Relaxed structures from a DFT study of Zn on Ga's site at the coherent twin boundary on (111) in GaAs (F-43m); a rotation twin

They can include metastable forms, forms that only their symmetry keeps from distorting, and reference structures, such as a clean host or a free molecule. Many lattices were held, and may come from another functional. Learned potentials proposed many of the starting structures, and made any amorphous part.

A periodic cell with the fault and a point defect at one site (120 As, 119 Ga and 1 Zn atoms, charge -1), relaxed in r2SCAN:
240
Lattice="12.0318 -6.9465 0 0 13.8931 0 0 0 32.7749" pbc="T T T"
Ga 0.002 0.001 0.004
Ga 4.01 0.001 0.004
Ga 2.006 3.472 0.004
As 6.013 -3.471 2.445
As 10.024 -3.471 2.436
As 8.017 0.002 2.445
As 6.019 3.475 2.436
As 10.03 3.476 2.445
As 0 6.942 2.445
As 4.011 6.942 2.445
As 8.025 6.948 2.445
As 2.006 10.416 2.436
As 0.008 0.005 2.452
As 4.003 0.005 2.452
As 2.005 3.464 2.452
Ga 8.02 -4.626 3.262
Ga 12.02 -4.624 3.293
Ga 6.008 -1.152 3.268
Ga 10.022 -1.159 3.262
Ga 4.023 2.323 3.292
Ga 8.023 2.321 3.262
Ga 2.006 5.779 3.268
Ga 6.021 5.788 3.262
Ga 10.036 5.794 3.268
Ga 0.004 9.259 3.262
Ga 4.008 9.259 3.262
Ga 2.006 12.722 3.292
As 8.014 -4.628 5.714
As 6.004 -1.151 5.719
As 10.021 -1.153 5.714
As 2.006 -1.136 5.721
As 0.019 2.304 5.721
As 3.993 2.305 5.721
As 8.029 2.318 5.714
As 2.006 5.775 5.719
As 6.022 5.794 5.714
As 10.039 5.796 5.719
As -0.001 9.255 5.714
As 4.012 9.255 5.714
Ga 10.044 -5.762 6.514
Ga 8.012 -2.309 6.525
Ga 12.018 -2.343 6.514
Zn 2.008 1.159 6.549
Ga 6 1.184 6.514
Ga 10.027 1.158 6.529
Ga 4.026 4.604 6.514
Ga 8.032 4.637 6.525
Ga 2.006 8.094 6.525
Ga 6.017 8.105 6.529
Ga 0.032 11.58 6.514
Ga 3.98 11.58 6.514
As 10.036 -5.783 8.995
As 4.001 -2.31 8.995
As 8.021 -2.315 8.999
As 2.005 1.158 8.996
As 6.007 1.163 8.995
As 10.027 1.158 9.003
As 0 4.62 8.995
As 4.011 4.62 8.995
As 8.022 4.631 9
As 2.005 8.104 8.999
As 6.016 8.104 9.003
As 0.009 11.583 8.995
Ga 8.028 -4.634 9.812
Ga 6.01 -1.155 9.805
Ga 10.033 -1.163 9.812
Ga 2.005 -1.128 9.826
Ga 0.026 2.3 9.826
Ga 3.985 2.3 9.826
Ga 8.013 2.312 9.812
Ga 2.005 5.782 9.805
Ga 6.009 5.784 9.812
Ga 10.032 5.792 9.805
Ga 0.001 9.27 9.812
Ga 4.009 9.27 9.812
As 8.022 -4.63 12.273
As 12.027 -4.628 12.286
As 6.014 -1.156 12.269
As 10.026 -1.159 12.273
As 4.016 2.319 12.285
As 8.021 2.317 12.274
As 2.005 5.786 12.269
As 6.017 5.788 12.274
As 10.029 5.79 12.269
As 0.002 9.262 12.274
As 4.01 9.262 12.274
As 2.006 12.729 12.286
Ga 6.015 -3.472 13.086
Ga 10.025 -3.473 13.096
Ga 0.002 0.001 13.093
Ga 4.009 0.001 13.093
Ga 8.019 0 13.086
Ga 2.005 3.471 13.093
Ga 6.017 3.474 13.096
Ga 10.027 3.475 13.086
Ga 0.001 6.945 13.086
Ga 4.009 6.945 13.086
Ga 8.023 6.946 13.086
Ga 2.005 10.418 13.096
As 6.016 -3.473 15.548
As 8.021 0 15.548
As 10.027 3.474 15.548
As 0 6.946 15.548
As 4.01 6.946 15.548
As 8.022 6.946 15.548
As 10.024 -3.472 15.556
As -0.001 -0.001 15.554
As 4.012 -0.001 15.554
As 2.005 3.474 15.554
As 6.019 3.475 15.556
As 2.005 10.417 15.556
Ga 10.026 -5.789 16.369
Ga 4.011 -2.316 16.369
Ga 8.019 -2.314 16.37
Ga 2.005 1.157 16.369
Ga 6.016 1.158 16.369
Ga 10.026 1.157 16.365
Ga -0.001 4.631 16.369
Ga 4.011 4.631 16.369
Ga 8.023 4.632 16.37
Ga 2.005 8.101 16.37
Ga 6.016 8.104 16.365
Ga 0 11.577 16.369
As 10.026 -5.789 18.828
As 4.011 -2.316 18.828
As 8.02 -2.315 18.829
As 2.005 1.157 18.828
As 6.016 1.158 18.828
As 10.026 1.157 18.825
As 0 4.631 18.828
As 4.011 4.631 18.828
As 8.022 4.631 18.829
As 2.005 8.102 18.829
As 6.016 8.104 18.825
As 0 11.577 18.828
Ga 8.02 -4.631 19.646
Ga 2.005 -1.159 19.646
Ga 6.015 -1.158 19.648
Ga 10.026 -1.158 19.646
Ga -0.001 2.315 19.646
Ga 4.01 2.315 19.646
Ga 8.022 2.315 19.646
Ga 2.005 5.788 19.648
Ga 6.016 5.789 19.646
Ga 10.027 5.789 19.648
Ga -0.001 9.261 19.646
Ga 4.01 9.261 19.646
As 8.021 -4.631 22.102
As 2.005 -1.158 22.101
As 6.016 -1.158 22.103
As 10.026 -1.158 22.102
As 0 2.315 22.101
As 4.011 2.315 22.102
As 8.021 2.315 22.102
As 2.005 5.788 22.103
As 6.016 5.789 22.102
As 10.027 5.789 22.103
As 0 9.262 22.102
As 4.011 9.262 22.102
Ga 6.016 -3.474 22.928
Ga 10.026 -3.474 22.927
Ga 0 0 22.927
Ga 4.01 0 22.928
Ga 8.021 0 22.928
Ga 2.005 3.472 22.927
Ga 6.016 3.473 22.928
Ga 10.026 3.473 22.928
Ga 0 6.946 22.928
Ga 4.01 6.946 22.928
Ga 8.021 6.946 22.928
Ga 2.005 10.419 22.928
As 6.016 -3.474 25.396
As 10.027 -3.473 25.396
As 0.001 0 25.395
As 4.01 0 25.395
As 8.022 0 25.396
As 2.006 3.473 25.395
As 6.016 3.473 25.396
As 10.027 3.473 25.396
As 0 6.947 25.396
As 4.011 6.946 25.396
As 8.021 6.946 25.396
As 2.006 10.42 25.396
Ga 8.022 -4.631 26.22
Ga 2.006 -1.158 26.22
Ga 6.016 -1.157 26.219
Ga 10.027 -1.158 26.22
Ga 0.001 2.315 26.22
Ga 4.011 2.315 26.22
Ga 8.022 2.315 26.22
Ga 2.006 5.788 26.219
Ga 6.016 5.789 26.22
Ga 10.028 5.789 26.219
Ga 0.001 9.262 26.22
Ga 4.011 9.262 26.22
As 8.022 -4.631 28.672
As 2.006 -1.157 28.671
As 6.015 -1.157 28.669
As 10.027 -1.158 28.671
As 0.001 2.315 28.671
As 4.01 2.315 28.671
As 8.021 2.316 28.672
As 2.006 5.787 28.669
As 6.016 5.789 28.672
As 10.028 5.79 28.669
As 0 9.262 28.672
As 4.011 9.262 28.672
Ga 10.028 -5.789 29.494
Ga 4.011 -2.315 29.494
Ga 8.02 -2.314 29.492
Ga 2.006 1.158 29.497
Ga 6.016 1.158 29.495
Ga 10.027 1.158 29.494
Ga 0.001 4.631 29.494
Ga 4.011 4.631 29.495
Ga 8.024 4.632 29.492
Ga 2.006 8.102 29.492
Ga 6.017 8.104 29.494
Ga 0.001 11.578 29.495
As 10.029 -5.788 31.945
As 4.01 -2.314 31.945
As 8.018 -2.313 31.942
As 2.006 1.158 31.948
As 6.014 1.158 31.945
As 10.027 1.158 31.946
As 0.001 4.629 31.945
As 4.01 4.629 31.945
As 8.025 4.633 31.942
As 2.006 8.1 31.942
As 6.016 8.104 31.946
As 0.002 11.579 31.945
Ga 6.014 -3.472 32.769
Ga 10.023 -3.471 32.765
Ga 8.019 0.002 32.769
Ga 6.021 3.476 32.765
Ga 10.03 3.475 32.769
Ga 0 6.944 32.769
Ga 4.011 6.944 32.769
Ga 8.024 6.948 32.769
Ga 2.006 10.415 32.765

A periodic cell with the fault and a point defect at one site (120 As, 119 Ga and 1 Zn atoms, charge -1), relaxed in r2SCAN:
240
Lattice="12.0318 -6.9465 0 0 13.8931 0 0 0 32.7749" pbc="T T T"
As 10.026 -3.473 2.442
As 0.002 0 2.445
As 4.011 0.003 2.447
As 8.02 0 2.444
As 2.008 3.471 2.447
As 6.014 3.471 2.447
As 10.027 3.473 2.442
As -0.001 6.946 2.442
As 4.011 6.945 2.444
As 8.023 6.946 2.442
As 2.006 10.418 2.442
As 6.016 10.418 2.442
Ga 8.022 -4.632 3.265
Ga 2.007 -1.16 3.268
Ga 6.015 -1.16 3.268
Ga 10.026 -1.158 3.267
Ga 0 2.317 3.268
Ga 4.011 2.315 3.29
Ga 8.022 2.317 3.268
Ga 2.004 5.788 3.268
Ga 6.019 5.788 3.268
Ga 10.028 5.789 3.267
Ga 0.001 9.262 3.265
Ga 4.011 9.261 3.267
As 8.022 -4.632 5.714
As 2.006 -1.157 5.714
As 6.017 -1.157 5.714
As 10.028 -1.159 5.716
As 0.002 2.314 5.714
As 4.011 2.315 5.734
As 8.021 2.314 5.714
As 2.007 5.787 5.714
As 6.015 5.787 5.714
As 10.027 5.788 5.716
As 0.001 9.261 5.714
As 4.011 9.262 5.716
Ga 10.029 -5.788 6.542
Ga 4.012 -2.314 6.546
Ga 8.02 -2.316 6.542
Ga 10.026 1.158 6.542
Ga 0.003 4.629 6.546
Ga 8.02 4.629 6.546
Ga 2.006 8.102 6.542
Ga 6.017 8.102 6.542
Ga 0.003 11.577 6.542
Ga 1.999 1.153 6.569
Ga 6.024 1.153 6.569
Ga 4.011 4.639 6.569
As 4.011 -2.302 9.011
As 8.027 -2.321 9.008
As 2.021 1.166 9.012
As 5.999 1.167 9.012
As 10.034 1.154 9.008
As 0.013 4.623 9.011
As 4.011 4.611 9.012
As 8.009 4.623 9.011
As 12.026 4.625 9.008
As 2.004 8.112 9.008
As 6.018 8.111 9.007
As 10.019 8.101 9.008
Ga 8.021 -4.632 9.82
Ga 10.037 -1.165 9.814
Ga 1.99 -1.132 9.804
Ga 6.03 -1.131 9.804
Ga 0.016 2.288 9.805
Zn 4.009 2.314 9.833
Ga 8.004 2.288 9.804
Ga 2.036 5.787 9.804
Ga 5.985 5.787 9.804
Ga 10.015 5.781 9.814
Ga 0 9.261 9.82
Ga 4.011 9.274 9.815
As 8.021 -4.631 12.277
As 2.012 -1.151 12.27
As 6.009 -1.151 12.27
As 10.028 -1.159 12.274
As 0.009 2.318 12.27
As 4.011 2.315 12.265
As 8.012 2.318 12.27
As 2.008 5.779 12.27
As 6.014 5.779 12.27
As 10.026 5.788 12.274
As 0 9.262 12.278
As 4.011 9.263 12.274
Ga 6.015 -3.464 13.083
Ga 10.035 -3.478 13.083
Ga 0.004 0.002 13.081
Ga 4.01 0.031 13.095
Ga 8.017 0.002 13.081
Ga 2.032 3.457 13.095
Ga 5.989 3.457 13.095
Ga 10.018 3.469 13.083
Ga 0.008 6.941 13.083
Ga 4.01 6.941 13.081
Ga 8.013 6.941 13.083
Ga 2.006 10.429 13.083
As 6.015 -3.473 15.547
As 10.027 -3.473 15.547
As 0.001 0.001 15.546
As 8.02 0.001 15.546
As 10.026 3.474 15.547
As 0 6.946 15.547
As 4.01 6.945 15.546
As 8.021 6.945 15.547
As 2.006 10.421 15.547
As 4.011 -0.006 15.557
As 2 3.477 15.557
As 6.021 3.476 15.557
Ga 10.027 -5.789 16.361
Ga 4.01 -2.317 16.37
Ga 8.02 -2.315 16.361
Ga 12.03 -2.315 16.37
Ga 2.007 1.159 16.366
Ga 6.014 1.159 16.366
Ga 10.025 1.158 16.361
Ga 4.01 4.629 16.366
Ga 8.022 4.631 16.37
Ga 2.005 8.104 16.361
Ga 6.015 8.104 16.361
Ga 0 11.578 16.362
As 10.026 -5.788 18.824
As 8.021 -2.315 18.824
As 12.029 -2.314 18.83
As 2.004 1.158 18.827
As 6.016 1.158 18.827
As 10.026 1.158 18.824
As 4.01 4.632 18.827
As 8.023 4.633 18.83
As 2.005 8.105 18.824
As 6.015 8.104 18.824
As 0 11.578 18.824
As 4.01 11.575 18.83
Ga 8.02 -4.631 19.641
Ga 2.004 -1.158 19.643
Ga 6.015 -1.158 19.643
Ga 10.024 -1.156 19.644
Ga -0.001 2.316 19.643
Ga 4.01 2.316 19.642
Ga 8.021 2.316 19.643
Ga 2.004 5.789 19.643
Ga 6.015 5.789 19.643
Ga 10.027 5.79 19.644
Ga -0.001 9.262 19.641
Ga 4.01 9.26 19.644
As 8.021 -4.631 22.099
As 2.005 -1.157 22.101
As 6.016 -1.158 22.101
As 10.025 -1.157 22.102
As -0.001 2.316 22.101
As 4.01 2.316 22.1
As 8.021 2.316 22.101
As 2.005 5.79 22.101
As 6.015 5.79 22.101
As 10.027 5.79 22.102
As 0 9.263 22.099
As 4.01 9.261 22.102
Ga 6.015 -3.473 22.924
Ga 10.025 -3.473 22.924
Ga 0 0.001 22.926
Ga 4.01 0 22.924
Ga 8.02 0 22.926
Ga 2.004 3.474 22.924
Ga 6.015 3.474 22.924
Ga 10.026 3.473 22.924
Ga -0.001 6.947 22.925
Ga 4.01 6.946 22.926
Ga 8.02 6.947 22.924
Ga 2.004 10.42 22.925
As 6.016 -3.473 25.395
As 10.027 -3.473 25.395
As 0 0 25.396
As 4.011 0 25.395
As 8.021 0 25.396
As 2.005 3.474 25.395
As 6.016 3.474 25.395
As 10.027 3.474 25.395
As 0 6.947 25.395
As 4.011 6.947 25.396
As 8.021 6.947 25.395
As 2.005 10.42 25.395
Ga 8.022 -4.631 26.217
Ga 2.006 -1.157 26.217
Ga 6.016 -1.157 26.217
Ga 10.027 -1.157 26.217
Ga 0.001 2.316 26.217
Ga 4.011 2.316 26.217
Ga 8.022 2.316 26.217
Ga 2.006 5.789 26.217
Ga 6.016 5.789 26.217
Ga 10.027 5.789 26.217
Ga 0.001 9.263 26.217
Ga 4.011 9.263 26.217
As 8.021 -4.631 28.67
As 2.006 -1.158 28.67
As 6.016 -1.158 28.67
As 10.027 -1.158 28.67
As 0 2.315 28.67
As 4.011 2.315 28.671
As 8.021 2.315 28.67
As 2.005 5.788 28.67
As 6.016 5.788 28.67
As 10.026 5.788 28.67
As 0 9.262 28.67
As 4.011 9.262 28.67
Ga 10.027 -5.789 29.491
Ga 4.011 -2.315 29.492
Ga 8.021 -2.315 29.491
Ga 2.006 1.158 29.492
Ga 6.016 1.158 29.492
Ga 10.027 1.158 29.491
Ga 0.001 4.631 29.492
Ga 4.011 4.631 29.492
Ga 8.021 4.631 29.492
Ga 2.006 8.104 29.491
Ga 6.016 8.104 29.491
Ga 0.001 11.578 29.491
As 10.027 -5.789 31.944
As 4.011 -2.315 31.945
As 8.021 -2.315 31.944
As 2.006 1.158 31.945
As 6.016 1.158 31.945
As 10.026 1.158 31.944
As 0.001 4.63 31.945
As 4.011 4.63 31.945
As 8.021 4.63 31.945
As 2.006 8.103 31.944
As 6.016 8.103 31.944
As 0.001 11.578 31.944
Ga 6.016 -3.474 32.766
Ga 10.026 -3.473 32.766
Ga 0.001 0 32.768
Ga 4.011 0.001 32.771
Ga 8.021 0 32.768
Ga 2.007 3.473 32.771
Ga 6.016 3.473 32.771
Ga 10.027 3.474 32.766
Ga 0 6.946 32.766
Ga 4.011 6.946 32.768
Ga 8.023 6.946 32.766
Ga 2.006 10.419 32.766

A periodic cell with the fault and a point defect at one site (120 As, 119 Ga and 1 Zn atoms, charge -1), relaxed in r2SCAN:
240
Lattice="12.0318 -6.9465 0 0 13.8931 0 0 0 32.7749" pbc="T T T"
Ga 4.01 -0.015 0.017
Ga 1.992 3.48 0.017
Ga 6.028 3.48 0.017
As 10.02 -3.47 2.442
As 0.012 0.007 2.446
As 4.011 0.019 2.446
As 8.01 0.007 2.447
As 12.027 0.004 2.442
As 2.023 3.463 2.446
As 5.999 3.463 2.446
As 10.034 3.476 2.442
As 4.011 6.932 2.447
As 8.028 6.951 2.442
As 2.005 10.412 2.442
As 6.017 10.412 2.442
Ga 2.036 -1.157 3.236
Ga 5.986 -1.156 3.236
Ga 10.017 -1.152 3.248
Ga 0.017 2.341 3.237
Ga 8.006 2.341 3.236
Ga 1.993 5.761 3.236
Ga 6.031 5.761 3.237
Ga 10.038 5.795 3.247
Ga 4.012 9.25 3.247
Ga 8.022 -4.631 3.25
Zn 4.011 2.315 3.257
Ga 0.001 9.262 3.25
As 8.024 -4.631 5.709
As 10.029 -1.158 5.708
As 2.01 -1.149 5.703
As 6.016 -1.149 5.702
As 0.012 2.313 5.702
As 4.013 2.315 5.692
As 8.014 2.312 5.703
As 2.015 5.782 5.703
As 6.011 5.781 5.703
As 10.029 5.789 5.708
As 0.002 9.262 5.709
As 4.013 9.261 5.708
Ga 10.037 -5.784 6.521
Ga 4.013 -2.31 6.52
Ga 8.016 -2.311 6.521
Ga 2.036 1.174 6.533
Ga 5.99 1.174 6.532
Ga 10.021 1.162 6.521
Ga 0.008 4.628 6.52
Ga 4.013 4.598 6.533
Ga 8.019 4.628 6.521
Ga 2.008 8.095 6.521
Ga 6.019 8.095 6.521
Ga 0.011 11.582 6.521
As 10.03 -5.789 8.998
As 4.014 -2.315 8.999
As 8.024 -2.316 8.998
As 2.005 1.155 9.009
As 6.022 1.155 9.009
As 10.029 1.158 8.999
As 0.004 4.63 8.999
As 4.014 4.635 9.009
As 8.023 4.63 8.999
As 2.008 8.103 8.999
As 6.019 8.103 8.999
As 0.004 11.577 8.998
Ga 8.024 -4.632 9.815
Ga 2.008 -1.159 9.821
Ga 6.019 -1.159 9.821
Ga 10.03 -1.159 9.816
Ga 0.003 2.315 9.821
Ga 4.013 2.315 9.818
Ga 8.024 2.314 9.821
Ga 2.008 5.788 9.821
Ga 6.018 5.788 9.821
Ga 10.028 5.788 9.815
Ga 0.003 9.261 9.815
Ga 4.013 9.262 9.816
As 8.024 -4.631 12.276
As 2.009 -1.16 12.28
As 6.019 -1.16 12.28
As 10.029 -1.158 12.276
As 0.002 2.316 12.28
As 4.014 2.315 12.278
As 8.025 2.316 12.28
As 2.007 5.789 12.28
As 6.021 5.789 12.28
As 10.03 5.789 12.276
As 0.003 9.262 12.276
As 4.014 9.261 12.276
Ga 6.018 -3.475 13.095
Ga 10.028 -3.473 13.095
Ga 0.003 0 13.094
Ga 4.013 0 13.095
Ga 8.024 0 13.094
Ga 2.008 3.473 13.095
Ga 6.018 3.472 13.095
Ga 10.03 3.474 13.095
Ga 0.001 6.947 13.095
Ga 4.013 6.946 13.094
Ga 8.025 6.947 13.095
Ga 2.008 10.418 13.095
As 6.017 -3.474 15.554
As 10.027 -3.473 15.554
As 0.001 0 15.553
As 4.012 0 15.554
As 8.023 0 15.553
As 2.006 3.474 15.554
As 6.018 3.473 15.554
As 10.029 3.474 15.554
As 0.001 6.947 15.554
As 4.012 6.947 15.553
As 8.023 6.947 15.554
As 2.007 10.419 15.554
Ga 10.028 -5.789 16.373
Ga 4.012 -2.316 16.372
Ga 8.022 -2.315 16.373
Ga 2.006 1.158 16.372
Ga 6.017 1.158 16.372
Ga 10.027 1.158 16.373
Ga 0.001 4.631 16.372
Ga 4.012 4.631 16.372
Ga 8.023 4.631 16.372
Ga 2.006 8.104 16.373
Ga 6.017 8.104 16.373
Ga 0.002 11.578 16.372
As 10.026 -5.788 18.83
As 4.01 -2.315 18.829
As 8.02 -2.315 18.83
As 2.005 1.158 18.829
As 6.015 1.158 18.829
As 10.026 1.158 18.83
As -0.001 4.632 18.829
As 4.01 4.632 18.829
As 8.021 4.631 18.829
As 2.005 8.105 18.83
As 6.015 8.104 18.83
As 0 11.578 18.829
Ga 8.02 -4.631 19.65
Ga 2.005 -1.158 19.649
Ga 6.015 -1.158 19.649
Ga 10.026 -1.158 19.65
Ga -0.001 2.316 19.649
Ga 4.01 2.316 19.649
Ga 8.02 2.316 19.649
Ga 2.004 5.789 19.649
Ga 6.015 5.789 19.649
Ga 10.026 5.789 19.649
Ga -0.001 9.262 19.649
Ga 4.01 9.262 19.65
As 8.019 -4.631 22.103
As 12.03 -4.63 22.102
As 2.004 -1.157 22.102
As 6.013 -1.157 22.103
As 10.024 -1.157 22.103
As 4.008 2.316 22.102
As 8.019 2.316 22.103
As 12.03 2.316 22.103
As 2.003 5.789 22.102
As 6.014 5.789 22.103
As 10.024 5.789 22.103
As 4.008 9.263 22.103
Ga 12.03 -6.946 22.929
Ga 6.013 -3.473 22.931
Ga 10.024 -3.473 22.93
Ga 4.008 0.001 22.931
Ga 8.018 0.001 22.929
Ga 12.029 0 22.93
Ga 2.003 3.473 22.93
Ga 6.013 3.473 22.931
Ga 10.024 3.473 22.93
Ga 4.008 6.946 22.929
Ga 8.019 6.947 22.93
Ga 2.003 10.42 22.93
As 6.013 -3.472 25.397
As 10.024 -3.473 25.397
As -0.001 0.001 25.394
As 4.008 0.001 25.397
As 8.017 0.001 25.395
As 12.029 0.001 25.397
As 2.003 3.474 25.396
As 6.013 3.474 25.397
As 10.024 3.474 25.397
As 4.008 6.946 25.395
As 8.019 6.947 25.397
As 2.003 10.421 25.397
Ga 8.019 -4.63 26.222
Ga 12.03 -4.63 26.222
Ga 2.003 -1.156 26.222
Ga 6.013 -1.156 26.222
Ga 10.023 -1.156 26.219
Ga 4.008 2.316 26.225
Ga 8.019 2.316 26.222
Ga 12.03 2.316 26.222
Ga 2.004 5.789 26.222
Ga 6.013 5.789 26.222
Ga 10.026 5.791 26.219
Ga 4.008 9.261 26.219
As 8.019 -4.631 28.672
As 2.005 -1.156 28.671
As 6.012 -1.156 28.672
As 10.02 -1.155 28.668
As 0 2.316 28.671
As 4.008 2.316 28.675
As 8.017 2.316 28.671
As 12.03 2.316 28.672
As 2.004 5.787 28.672
As 6.013 5.787 28.672
As 10.028 5.791 28.668
As 4.008 9.258 28.668
Ga 10.027 -5.787 29.494
Ga 8.017 -2.314 29.495
Ga 12.025 -2.312 29.49
Ga 2.004 1.159 29.505
Ga 6.013 1.159 29.505
Ga 10.022 1.16 29.495
Ga 4.009 4.63 29.505
Ga 8.024 4.634 29.49
Ga 2.003 8.102 29.494
Ga 6.014 8.102 29.494
Ga 0.001 11.579 29.494
Ga 4.009 11.573 29.49
As 10.029 -5.786 31.945
As 8.016 -2.313 31.945
As 12.027 -2.313 31.936
As 10.021 1.16 31.945
As 8.024 4.633 31.936
As 2.004 8.1 31.945
As 6.015 8.1 31.945
As 0.003 11.58 31.945
As 4.01 11.573 31.936
As 2.012 1.162 31.953
As 6.007 1.162 31.952
As 4.01 4.622 31.952
Ga 10.024 -3.468 32.764
Ga 0.008 0.005 32.769
Ga 8.012 0.005 32.769
Ga 12.026 -0.001 32.764
Ga 10.027 3.479 32.764
Ga 4.01 6.937 32.769
Ga 8.026 6.946 32.764
Ga 2.008 10.416 32.764
Ga 6.012 10.416 32.764
